Relaxed structures: P4/mbm Mo3B2(110) on P3121 GaPO4(0001)

3 cells of Mo3B2(110) on 4 of GaPO4(0001), with [1-10] along [10-10]; the film is strained by +2.7% and −1.3% in the plane and −0.3% along its normal. The learned potential PET-MAD placed the film on the substrate, for up to three pairs of terminations. DFT then relaxed up to 6 Å on each side of the interface, with the rest of the substrate held and the rest of the film rigid, and the same atoms of each slab alone.

The strained slab of P4/mbm Mo3B2(110) alone (36 B and 54 Mo atoms), relaxed in r2SCAN+rVV10:
90
Lattice="-7.2635 4.1936 0 -4.8423 -8.3872 0 0 0 25.6" pbc="T T F"
B -4.838 -8.342 6.974
B -3.224 -5.546 6.974
B -1.61 -2.75 6.974
B -7.695 -6.692 7.72
Mo -5.279 -6.223 7.677
B -9.245 -5.798 7.721
B -6.081 -3.897 7.72
Mo -10.047 -3.471 7.677
Mo -3.665 -3.428 7.677
B -7.631 -3.002 7.721
B -4.467 -1.101 7.72
Mo -8.433 -0.675 7.677
Mo -2.051 -0.632 7.677
B -6.017 -0.206 7.721
Mo -6.819 2.12 7.677
B -4.838 -8.342 8.698
B -3.224 -5.546 8.698
B -1.61 -2.75 8.698
Mo -7.663 -4.847 9.109
Mo -6.049 -2.051 9.109
Mo -4.435 0.744 9.109
Mo -6.664 -7.288 9.771
Mo -10.276 -5.202 9.771
Mo -5.05 -4.492 9.771
Mo -8.662 -2.406 9.771
Mo -3.436 -1.696 9.771
Mo -7.048 0.389 9.771
Mo -4.032 -6.944 10.417
Mo -2.417 -4.148 10.417
Mo -0.803 -1.353 10.417
B -8.47 -6.245 10.942
B -6.856 -3.449 10.942
B -5.242 -0.653 10.942
B -5.647 -7.875 11.887
Mo -6.39 -5.581 11.892
B -4.033 -5.079 11.887
B -11.293 -4.615 11.887
Mo -8.935 -4.112 11.892
Mo -4.776 -2.786 11.892
B -2.419 -2.284 11.887
B -9.679 -1.819 11.887
Mo -7.321 -1.316 11.892
Mo -3.162 0.01 11.892
B -8.065 0.976 11.887
Mo -5.707 1.479 11.892
B -8.47 -6.244 12.848
B -6.856 -3.448 12.848
B -5.242 -0.653 12.848
Mo -4.032 -6.944 13.36
Mo -2.417 -4.149 13.36
Mo -0.803 -1.353 13.36
Mo -6.661 -7.289 14.002
Mo -10.279 -5.201 14.001
Mo -5.047 -4.493 14.002
Mo -8.665 -2.405 14.001
Mo -3.433 -1.698 14.002
Mo -7.051 0.39 14.001
Mo -7.663 -4.847 14.639
Mo -6.049 -2.051 14.639
Mo -4.434 0.744 14.639
B -4.839 -8.343 15.167
B -3.225 -5.547 15.167
B -1.611 -2.752 15.167
B -7.664 -6.71 16.133
Mo -5.319 -6.201 16.115
B -9.277 -5.781 16.132
B -6.05 -3.915 16.133
Mo -10.012 -3.493 16.115
Mo -3.705 -3.405 16.115
B -7.663 -2.985 16.132
B -4.436 -1.119 16.133
Mo -8.398 -0.697 16.115
Mo -2.091 -0.609 16.115
B -6.049 -0.19 16.132
Mo -6.784 2.099 16.115
B -4.838 -8.344 17.029
B -3.224 -5.549 17.029
B -1.61 -2.753 17.029
Mo -7.664 -4.847 17.484
Mo -6.05 -2.051 17.484
Mo -4.436 0.744 17.484
Mo -6.637 -7.305 18.231
Mo -10.304 -5.187 18.231
Mo -5.022 -4.509 18.231
Mo -8.69 -2.392 18.231
Mo -3.408 -1.713 18.231
Mo -7.076 0.404 18.231
Mo -4.037 -6.943 18.613
Mo -2.422 -4.148 18.613
Mo -0.808 -1.352 18.613
